Relaxed structures from a DFT study of Co on Rh's site at the intrinsic stacking fault on (111) in Rh (Fm-3m)

They can include metastable forms and reference structures, such as a clean host or a free molecule. Learned potentials proposed many of the starting structures, and made any amorphous part.

A guest at one site (CoRh131, net moment 3.3 μB), relaxed in r2SCAN:
132
Lattice="8.0634 -4.6554 0 0 9.3109 0 0 0 24.1441" pbc="T T T"
Rh 4.029 -2.327 0.003
Rh 6.722 -2.326 0.003
Rh 0.003 0.002 0.004
Rh 2.688 0.012 0.015
Rh 5.373 0.002 0.004
Rh 1.355 2.322 0.015
Rh 4.021 2.322 0.015
Rh 6.717 2.329 0.003
Rh 0 4.653 0.003
Rh 2.688 4.652 0.004
Rh 5.376 4.653 0.003
Rh 1.346 6.984 0.003
Rh 5.376 -3.104 2.192
Rh 1.355 -0.756 2.192
Rh 4.02 -0.756 2.192
Rh 6.72 -0.776 2.192
Rh 0.023 1.552 2.192
Co 2.688 1.552 2.192
Rh 5.353 1.552 2.192
Rh 1.355 3.86 2.192
Rh 4.02 3.86 2.192
Rh 6.719 3.879 2.192
Rh 0 6.207 2.192
Rh 2.688 6.207 2.192
Rh 2.688 -1.549 4.382
Rh 5.377 -1.549 4.382
Rh 1.354 0.782 4.37
Rh 4.021 0.782 4.37
Rh 6.718 0.774 4.382
Rh 0.003 3.102 4.382
Rh 2.688 3.092 4.37
Rh 5.373 3.102 4.382
Rh 8.063 3.106 4.382
Rh 1.346 5.431 4.382
Rh 4.029 5.431 4.382
Rh 6.721 5.429 4.382
Rh 4.033 -2.325 6.58
Rh 6.722 -2.33 6.58
Rh 2.688 0.002 6.578
Rh 5.377 -0.001 6.585
Rh 1.345 2.327 6.578
Rh 4.03 2.327 6.578
Rh 6.717 2.325 6.58
Rh 0.003 4.655 6.58
Rh 2.688 4.657 6.585
Rh 5.372 4.655 6.58
Rh 8.062 4.655 6.585
Rh 1.343 6.986 6.58
Rh 5.376 -3.104 8.774
Rh 1.345 -0.776 8.775
Rh 4.031 -0.776 8.775
Rh 6.718 -0.775 8.77
Rh 0 1.553 8.775
Rh 2.688 1.552 8.769
Rh 5.376 1.553 8.775
Rh 1.343 3.879 8.775
Rh 4.032 3.879 8.775
Rh 6.721 3.881 8.77
Rh 0 6.207 8.774
Rh 2.688 6.205 8.77
Rh 6.72 -3.879 10.964
Rh 2.688 -1.552 10.962
Rh 5.375 -1.552 10.964
Rh 1.344 0.776 10.963
Rh 4.031 0.776 10.963
Rh 6.719 0.776 10.964
Rh 0 3.104 10.962
Rh 2.688 3.103 10.963
Rh 5.376 3.104 10.962
Rh 1.344 5.431 10.964
Rh 4.032 5.431 10.964
Rh 0 7.759 10.964
Rh 5.376 -3.104 13.174
Rh 1.344 -0.776 13.175
Rh 4.032 -0.776 13.175
Rh 6.719 -0.776 13.176
Rh 0 1.552 13.175
Rh 2.688 1.552 13.173
Rh 5.376 1.552 13.175
Rh 1.344 3.88 13.175
Rh 4.032 3.88 13.175
Rh 6.72 3.88 13.176
Rh 0 6.207 13.174
Rh 2.688 6.207 13.176
Rh 6.719 -3.88 15.366
Rh 2.688 -1.552 15.366
Rh 5.376 -1.552 15.366
Rh 1.344 0.776 15.365
Rh 4.031 0.776 15.365
Rh 6.72 0.776 15.366
Rh 0 3.104 15.366
Rh 2.688 3.103 15.365
Rh 5.376 3.104 15.366
Rh 1.344 5.432 15.366
Rh 4.032 5.432 15.366
Rh 0 7.759 15.366
Rh 4.032 -2.327 17.558
Rh 6.72 -2.328 17.558
Rh 0 0 17.56
Rh 2.688 0 17.559
Rh 5.376 0 17.56
Rh 1.344 2.328 17.559
Rh 4.032 2.328 17.559
Rh 6.719 2.328 17.558
Rh 0 4.655 17.558
Rh 2.688 4.656 17.56
Rh 5.375 4.655 17.558
Rh 1.344 6.983 17.558
Rh 5.376 -3.104 19.756
Rh 1.343 -0.776 19.755
Rh 4.032 -0.776 19.755
Rh 6.721 -0.777 19.76
Rh 0 1.551 19.755
Rh 2.688 1.552 19.76
Rh 5.376 1.551 19.755
Rh 1.344 3.88 19.755
Rh 4.031 3.88 19.755
Rh 6.718 3.878 19.76
Rh 0 6.207 19.756
Rh 2.688 6.209 19.76
Rh 8.062 -1.551 21.947
Rh 5.377 3.105 21.947
Rh 2.688 7.757 21.947
Rh 6.722 -3.877 21.953
Rh 5.373 -1.551 21.953
Rh 1.346 0.777 21.954
Rh 4.03 0.777 21.954
Rh 6.717 0.778 21.953
Rh 2.688 3.101 21.954
Rh 1.343 5.428 21.953
Rh 4.032 5.428 21.953
Rh 0.003 7.76 21.953

A guest at one site (CoRh131, net moment 5.6 μB), relaxed in r2SCAN:
132
Lattice="8.0634 -4.6554 0 0 9.3109 0 0 0 24.1441" pbc="T T T"
Rh 4.032 -2.327 -0.001
Rh 6.72 -2.328 -0.001
Rh 0 0 -0.001
Rh 2.688 0 -0.001
Rh 5.375 0 -0.001
Rh 1.344 2.327 -0.001
Rh 4.032 2.328 -0.001
Rh 6.719 2.328 -0.001
Rh 0 4.655 -0.001
Rh 2.687 4.655 -0.001
Rh 5.376 4.655 -0.001
Rh 1.344 6.983 -0.001
Rh 5.376 -3.104 2.194
Rh 1.344 -0.776 2.195
Rh 4.034 -0.777 2.196
Rh 6.719 -0.776 2.194
Rh 0 1.552 2.195
Rh 2.688 1.552 2.195
Rh 5.376 1.552 2.194
Rh 1.344 3.882 2.196
Rh 4.032 3.879 2.194
Rh 6.717 3.878 2.196
Rh 0 6.207 2.194
Rh 2.688 6.207 2.194
Rh 6.72 -3.88 4.389
Rh 2.688 -1.551 4.389
Rh 5.377 -1.553 4.392
Rh 1.344 0.776 4.395
Rh 4.031 0.775 4.389
Rh 6.72 0.776 4.389
Rh 0.001 3.103 4.389
Rh 2.687 3.103 4.389
Rh 5.374 3.103 4.392
Rh 1.344 5.433 4.392
Rh 4.032 5.431 4.389
Rh 0 7.76 4.389
Rh 4.03 -2.327 6.589
Rh 6.715 -2.325 6.581
Rh 0.001 0.001 6.592
Rh 2.686 0.001 6.592
Rh 5.374 0.002 6.589
Rh 1.344 2.326 6.592
Rh 4.036 2.33 6.581
Rh 6.722 2.328 6.589
Rh -0.001 4.654 6.589
Rh 2.689 4.654 6.589
Rh 5.377 4.657 6.589
Rh 1.344 6.978 6.581
Rh 5.38 -3.103 8.782
Rh 1.344 -0.759 8.802
Rh 4.029 -0.775 8.78
Rh 6.721 -0.78 8.782
Rh 0.015 1.543 8.802
Rh 2.673 1.543 8.802
Rh 5.371 1.553 8.782
Rh 1.344 3.877 8.78
Rh 4.03 3.875 8.782
Rh 6.722 3.881 8.78
Rh 0.003 6.21 8.782
Rh 2.685 6.21 8.782
Rh 6.741 -3.885 10.967
Rh 5.376 -1.552 10.967
Rh 2.681 -1.53 10.967
Co 1.344 0.776 10.985
Rh 4.01 0.771 10.967
Rh 6.72 0.776 10.968
Rh 0.015 3.087 10.967
Rh 2.673 3.087 10.967
Rh 5.375 3.103 10.967
Rh 1.344 5.432 10.967
Rh 4.032 5.431 10.968
Rh 0.007 7.78 10.967
Rh 1.344 -0.765 13.146
Rh 0.01 1.546 13.146
Rh 2.678 1.546 13.146
Rh 5.379 -3.103 13.17
Rh 4.036 -0.778 13.173
Rh 6.721 -0.779 13.17
Rh 5.372 1.552 13.17
Rh 1.344 3.884 13.173
Rh 4.03 3.876 13.17
Rh 6.716 3.877 13.173
Rh 0.002 6.21 13.17
Rh 2.686 6.21 13.17
Rh 1.344 0.776 15.349
Rh 6.722 -3.88 15.359
Rh 5.377 -1.553 15.362
Rh 2.687 -1.549 15.359
Rh 4.029 0.775 15.359
Rh 6.72 0.776 15.36
Rh 0.002 3.102 15.359
Rh 2.686 3.102 15.359
Rh 5.374 3.103 15.362
Rh 1.344 5.433 15.362
Rh 4.032 5.431 15.36
Rh 0.001 7.762 15.359
Rh 4.032 -2.327 17.553
Rh 6.72 -2.328 17.554
Rh 0.001 0.001 17.552
Rh 2.687 0.001 17.552
Rh 5.375 0 17.553
Rh 1.344 2.327 17.552
Rh 4.031 2.328 17.554
Rh 6.719 2.328 17.553
Rh 0 4.655 17.553
Rh 2.688 4.655 17.553
Rh 5.376 4.655 17.553
Rh 1.344 6.983 17.554
Rh 5.375 -3.103 19.751
Rh 1.344 -0.775 19.752
Rh 4.031 -0.776 19.751
Rh 6.719 -0.776 19.751
Rh 0 1.552 19.752
Rh 2.687 1.552 19.752
Rh 5.376 1.552 19.751
Rh 1.344 3.879 19.751
Rh 4.032 3.88 19.751
Rh 6.72 3.88 19.751
Rh 0 6.207 19.751
Rh 2.688 6.207 19.751
Rh 6.719 -3.879 21.947
Rh 2.688 -1.552 21.947
Rh 5.375 -1.551 21.948
Rh 1.344 0.776 21.947
Rh 4.032 0.776 21.947
Rh 6.72 0.776 21.947
Rh 0 3.104 21.947
Rh 2.688 3.104 21.947
Rh 5.376 3.104 21.948
Rh 1.344 5.431 21.948
Rh 4.032 5.431 21.947
Rh 0 7.759 21.947

A guest at one site (CoRh131, net moment 4.5 μB), relaxed in r2SCAN:
132
Lattice="8.0634 -4.6554 0 0 9.3109 0 0 0 24.1441" pbc="T T T"
Rh 4.031 -2.328 0
Rh 6.72 -2.328 0
Rh 2.688 0.001 0.001
Rh 5.377 -0.001 0.001
Rh 1.344 2.327 0.001
Rh 4.031 2.327 0.001
Rh 6.719 2.328 0
Rh 0 4.655 0
Rh 2.688 4.657 0.001
Rh 5.376 4.655 0
Rh 8.062 4.655 0.001
Rh 1.344 6.983 0
Rh 5.376 -3.104 2.195
Rh 1.343 -0.776 2.193
Rh 4.032 -0.776 2.193
Rh 6.722 -0.777 2.199
Rh 0 1.551 2.193
Rh 2.688 1.552 2.198
Rh 5.376 1.551 2.193
Rh 1.344 3.88 2.193
Rh 4.031 3.88 2.193
Rh 6.717 3.878 2.199
Rh 0 6.207 2.195
Rh 2.688 6.21 2.199
Rh 6.722 -3.878 4.391
Rh 5.373 -1.551 4.391
Rh 8.062 -1.551 4.386
Rh 1.346 0.777 4.392
Rh 4.03 0.777 4.392
Rh 6.717 0.778 4.391
Rh 2.688 3.101 4.392
Rh 5.377 3.104 4.386
Rh 1.343 5.428 4.391
Rh 4.032 5.428 4.391
Rh 0.003 7.76 4.391
Rh 2.688 7.757 4.386
Rh 6.72 -2.326 6.589
Rh 0.002 0.001 6.589
Rh 2.688 0.011 6.599
Rh 5.373 0.001 6.589
Rh 8.062 -0.002 6.589
Rh 1.353 2.322 6.599
Rh 4.022 2.322 6.599
Rh 6.719 2.33 6.589
Rh 2.688 4.653 6.589
Rh 5.377 4.654 6.589
Rh 1.346 6.983 6.589
Rh 4.03 6.983 6.589
Rh 5.376 -3.104 8.777
Rh 1.358 -0.752 8.777
Rh 4.017 -0.752 8.777
Rh 6.719 -0.776 8.778
Rh 0.028 1.553 8.777
Co 2.688 1.552 8.784
Rh 5.348 1.553 8.777
Rh 1.357 3.855 8.777
Rh 4.019 3.855 8.777
Rh 6.72 3.88 8.778
Rh 0 6.207 8.777
Rh 2.688 6.207 8.778
Rh 1.355 0.782 10.945
Rh 4.021 0.782 10.945
Rh 2.688 3.091 10.945
Rh 6.722 -3.881 10.962
Rh 8.062 -1.551 10.963
Rh 5.375 -1.549 10.962
Rh 6.717 0.775 10.962
Rh 5.377 3.104 10.963
Rh 1.346 5.429 10.962
Rh 4.029 5.429 10.962
Rh 0.001 7.762 10.962
Rh 2.688 7.758 10.963
Rh 5.376 -3.104 13.172
Rh 1.344 -0.775 13.171
Rh 4.031 -0.775 13.171
Rh 6.719 -0.775 13.173
Rh 0.001 1.552 13.171
Rh 2.688 1.552 13.16
Rh 5.375 1.552 13.171
Rh 1.344 3.879 13.171
Rh 4.032 3.879 13.171
Rh 6.721 3.88 13.173
Rh 0 6.207 13.172
Rh 2.688 6.206 13.173
Rh 6.72 -3.879 15.361
Rh 2.688 -1.552 15.363
Rh 5.375 -1.552 15.361
Rh 1.344 0.776 15.36
Rh 4.032 0.776 15.36
Rh 6.719 0.777 15.361
Rh 0 3.103 15.363
Rh 2.688 3.103 15.36
Rh 5.375 3.103 15.363
Rh 1.343 5.431 15.361
Rh 4.032 5.431 15.361
Rh 0.001 7.759 15.361
Rh 4.032 -2.327 17.555
Rh 6.72 -2.328 17.555
Rh 0.001 0 17.554
Rh 2.688 0.001 17.555
Rh 5.375 0 17.554
Rh 1.345 2.327 17.555
Rh 4.031 2.327 17.555
Rh 6.719 2.328 17.555
Rh 0 4.655 17.555
Rh 2.688 4.655 17.554
Rh 5.375 4.655 17.555
Rh 1.344 6.984 17.555
Rh 5.376 -3.104 19.753
Rh 1.344 -0.776 19.753
Rh 4.032 -0.776 19.753
Rh 6.719 -0.776 19.754
Rh 0 1.552 19.753
Rh 2.688 1.552 19.753
Rh 5.376 1.552 19.753
Rh 1.344 3.88 19.753
Rh 4.032 3.88 19.753
Rh 6.72 3.88 19.754
Rh 0 6.207 19.753
Rh 2.688 6.207 19.754
Rh 6.72 -3.88 21.949
Rh 2.688 -1.552 21.949
Rh 5.376 -1.552 21.949
Rh 1.344 0.776 21.948
Rh 4.031 0.776 21.948
Rh 6.719 0.776 21.949
Rh 0 3.103 21.949
Rh 2.688 3.103 21.948
Rh 5.375 3.103 21.949
Rh 1.344 5.431 21.949
Rh 4.032 5.431 21.949
Rh 0 7.759 21.949

A guest at one site (CoRh131, net moment 3 μB), relaxed in r2SCAN:
132
Lattice="8.0634 -4.6554 0 0 9.3109 0 0 0 24.1441" pbc="T T T"
Rh 4.034 -2.329 0.005
Rh 6.72 -2.327 -0.001
Rh 0 0 0.004
Rh 2.688 -0.001 -0.001
Rh 5.376 0 0.001
Rh 1.343 2.328 -0.001
Rh 4.03 2.326 0.005
Rh 6.719 2.328 -0.001
Rh 0 4.658 0.005
Rh 2.688 4.655 0.001
Rh 5.376 4.655 -0.001
Rh 1.344 6.983 -0.001
Rh 5.374 -3.103 2.192
Rh 1.342 -0.775 2.197
Rh 4.03 -0.774 2.196
Rh 6.719 -0.779 2.196
Rh 0 1.55 2.197
Rh 2.689 1.552 2.192
Rh 5.379 1.552 2.196
Rh 1.345 3.877 2.196
Rh 4.034 3.882 2.196
Rh 6.721 3.88 2.197
Rh 0 6.206 2.192
Rh 2.685 6.208 2.196
Rh 6.73 -3.886 4.403
Rh 2.685 -1.55 4.391
Rh 5.375 -1.554 4.391
Rh 1.333 0.77 4.403
Rh 4.03 0.778 4.391
Rh 6.722 0.777 4.391
Rh 0 3.101 4.391
Rh 2.689 3.101 4.391
Rh 5.378 3.105 4.391
Rh 1.341 5.432 4.391
Rh 4.034 5.433 4.391
Rh 0 7.771 4.403
Rh 4.031 -2.327 6.584
Rh 6.731 -2.347 6.583
Co 0 0 6.584
Rh 2.666 0 6.583
Rh 5.376 0 6.584
Rh 1.333 2.308 6.583
Rh 4.032 2.328 6.584
Rh 6.731 2.347 6.583
Rh 0 4.655 6.584
Rh 2.688 4.655 6.584
Rh 5.398 4.656 6.583
Rh 1.333 7.002 6.583
Rh 5.378 -3.105 8.77
Rh 1.331 -0.768 8.758
Rh 4.029 -0.778 8.771
Rh 6.722 -0.777 8.771
Rh 0 1.537 8.758
Rh 2.686 1.55 8.77
Rh 5.375 1.555 8.771
Rh 1.341 3.878 8.771
Rh 4.034 3.878 8.771
Rh 6.733 3.887 8.758
Rh 0 6.21 8.77
Rh 2.688 6.21 8.771
Rh 6.721 -3.88 10.961
Rh 2.687 -1.552 10.967
Rh 5.377 -1.552 10.961
Rh 1.343 0.775 10.961
Rh 4.031 0.775 10.961
Rh 6.719 0.777 10.961
Rh 0 3.103 10.967
Rh 2.686 3.103 10.961
Rh 5.376 3.104 10.967
Rh 1.344 5.433 10.961
Rh 4.033 5.43 10.961
Rh 0 7.76 10.961
Rh 5.374 -3.103 13.174
Rh 1.344 -0.776 13.172
Rh 4.031 -0.776 13.172
Rh 6.72 -0.777 13.172
Rh 0 1.552 13.172
Rh 2.689 1.553 13.174
Rh 5.376 1.553 13.172
Rh 1.343 3.879 13.172
Rh 4.033 3.88 13.172
Rh 6.719 3.879 13.172
Rh 0 6.205 13.174
Rh 2.687 6.208 13.172
Rh 6.72 -3.88 15.363
Rh 2.688 -1.552 15.364
Rh 5.376 -1.552 15.363
Rh 1.344 0.776 15.363
Rh 4.032 0.775 15.363
Rh 6.719 0.776 15.363
Rh 0 3.104 15.364
Rh 2.687 3.104 15.363
Rh 5.375 3.103 15.364
Rh 1.344 5.432 15.363
Rh 4.032 5.431 15.363
Rh 0 7.759 15.363
Rh 4.032 -2.328 17.557
Rh 6.72 -2.328 17.556
Rh 0 0 17.556
Rh 2.687 0 17.556
Rh 5.376 0 17.556
Rh 1.344 2.327 17.556
Rh 4.032 2.328 17.557
Rh 6.72 2.328 17.556
Rh 0 4.656 17.557
Rh 2.688 4.655 17.556
Rh 5.376 4.656 17.556
Rh 1.344 6.983 17.556
Rh 5.376 -3.104 19.755
Rh 1.344 -0.776 19.754
Rh 4.032 -0.776 19.755
Rh 6.72 -0.776 19.755
Rh 0 1.552 19.754
Rh 2.688 1.552 19.755
Rh 5.375 1.552 19.755
Rh 1.344 3.88 19.755
Rh 4.032 3.879 19.755
Rh 6.72 3.88 19.754
Rh 0 6.207 19.755
Rh 2.688 6.207 19.755
Rh 6.72 -3.88 21.95
Rh 2.689 -1.552 21.951
Rh 5.375 -1.552 21.95
Rh 1.343 0.776 21.95
Rh 4.032 0.776 21.95
Rh 6.72 0.776 21.95
Rh 0 3.104 21.951
Rh 2.688 3.104 21.95
Rh 5.375 3.103 21.951
Rh 1.344 5.431 21.95
Rh 4.032 5.431 21.95
Rh 0 7.76 21.95

A guest at one site (CoRh131, net moment 3.5 μB), relaxed in r2SCAN:
132
Lattice="8.0634 -4.6554 0 0 9.3109 0 0 0 24.1441" pbc="T T T"
Rh 4.032 -2.328 -0.002
Rh 6.731 -2.347 -0.002
Co 0 0 -0.002
Rh 2.665 0 -0.002
Rh 5.376 0 -0.002
Rh 1.333 2.308 -0.002
Rh 4.032 2.328 -0.002
Rh 6.731 2.347 -0.002
Rh 0 4.655 -0.002
Rh 2.688 4.655 -0.002
Rh 5.398 4.655 -0.002
Rh 1.333 7.003 -0.002
Rh 5.378 -3.105 2.187
Rh 1.333 -0.769 2.176
Rh 4.03 -0.778 2.188
Rh 6.722 -0.777 2.188
Rh 0 1.539 2.176
Rh 2.685 1.55 2.187
Rh 5.375 1.555 2.188
Rh 1.341 3.879 2.188
Rh 4.034 3.877 2.188
Rh 6.731 3.886 2.176
Rh 0 6.21 2.187
Rh 2.689 6.21 2.188
Rh 6.721 -3.88 4.382
Rh 2.69 -1.553 4.388
Rh 5.379 -1.553 4.382
Rh 1.342 0.775 4.382
Rh 4.029 0.773 4.382
Rh 6.719 0.779 4.382
Rh 0 3.106 4.388
Rh 2.685 3.103 4.382
Rh 5.373 3.102 4.388
Rh 1.345 5.435 4.382
Rh 4.034 5.429 4.382
Rh 0 7.761 4.382
Rh 4.029 -2.326 6.578
Rh 6.719 -2.328 6.583
Rh 0 0 6.578
Rh 2.688 0.001 6.583
Rh 5.376 0 6.582
Rh 1.344 2.327 6.583
Rh 4.034 2.329 6.578
Rh 6.72 2.328 6.583
Rh 0 4.653 6.578
Rh 2.688 4.655 6.582
Rh 5.376 4.656 6.583
Rh 1.343 6.983 6.583
Rh 5.374 -3.103 8.773
Rh 1.343 -0.776 8.774
Rh 4.032 -0.776 8.774
Rh 6.72 -0.776 8.774
Rh 0 1.551 8.774
Rh 2.69 1.553 8.773
Rh 5.376 1.552 8.774
Rh 1.344 3.879 8.774
Rh 4.032 3.879 8.774
Rh 6.72 3.88 8.774
Rh 0 6.205 8.773
Rh 2.688 6.207 8.774
Rh 6.72 -3.88 10.965
Rh 2.687 -1.552 10.965
Rh 5.375 -1.552 10.964
Rh 1.344 0.776 10.965
Rh 4.032 0.776 10.964
Rh 6.72 0.776 10.964
Rh 0 3.103 10.965
Rh 2.688 3.103 10.964
Rh 5.376 3.104 10.965
Rh 1.344 5.431 10.964
Rh 4.032 5.432 10.964
Rh 0 7.759 10.965
Rh 5.376 -3.104 13.176
Rh 1.344 -0.776 13.176
Rh 4.032 -0.776 13.176
Rh 6.72 -0.776 13.176
Rh 0 1.551 13.176
Rh 2.687 1.552 13.176
Rh 5.375 1.552 13.176
Rh 1.344 3.88 13.176
Rh 4.032 3.879 13.176
Rh 6.72 3.88 13.176
Rh 0 6.208 13.176
Rh 2.688 6.208 13.176
Rh 6.72 -3.88 15.367
Rh 2.69 -1.553 15.368
Rh 5.376 -1.552 15.366
Rh 1.343 0.776 15.367
Rh 4.032 0.776 15.366
Rh 6.72 0.776 15.366
Rh 0 3.106 15.368
Rh 2.688 3.103 15.366
Rh 5.374 3.103 15.368
Rh 1.344 5.431 15.366
Rh 4.032 5.431 15.366
Rh 0 7.76 15.367
Rh 4.034 -2.329 17.563
Rh 6.72 -2.328 17.558
Rh 0 0 17.563
Rh 2.688 -0.001 17.558
Rh 5.376 0 17.559
Rh 1.343 2.328 17.558
Rh 4.029 2.326 17.563
Rh 6.719 2.328 17.558
Rh 0 4.658 17.563
Rh 2.688 4.655 17.559
Rh 5.376 4.655 17.558
Rh 1.344 6.984 17.558
Rh 5.373 -3.102 19.753
Rh 1.342 -0.775 19.759
Rh 4.029 -0.773 19.758
Rh 6.719 -0.779 19.758
Rh 0 1.55 19.759
Rh 2.69 1.553 19.753
Rh 5.379 1.553 19.758
Rh 1.345 3.876 19.758
Rh 4.034 3.882 19.758
Rh 6.721 3.88 19.759
Rh 0 6.205 19.753
Rh 2.685 6.208 19.758
Rh 6.731 -3.886 21.965
Rh 2.685 -1.55 21.954
Rh 5.375 -1.555 21.953
Rh 1.333 0.769 21.965
Rh 4.03 0.778 21.953
Rh 6.722 0.777 21.953
Rh 0 3.1 21.954
Rh 2.689 3.101 21.953
Rh 5.378 3.105 21.954
Rh 1.341 5.432 21.953
Rh 4.034 5.433 21.953
Rh 0 7.772 21.965
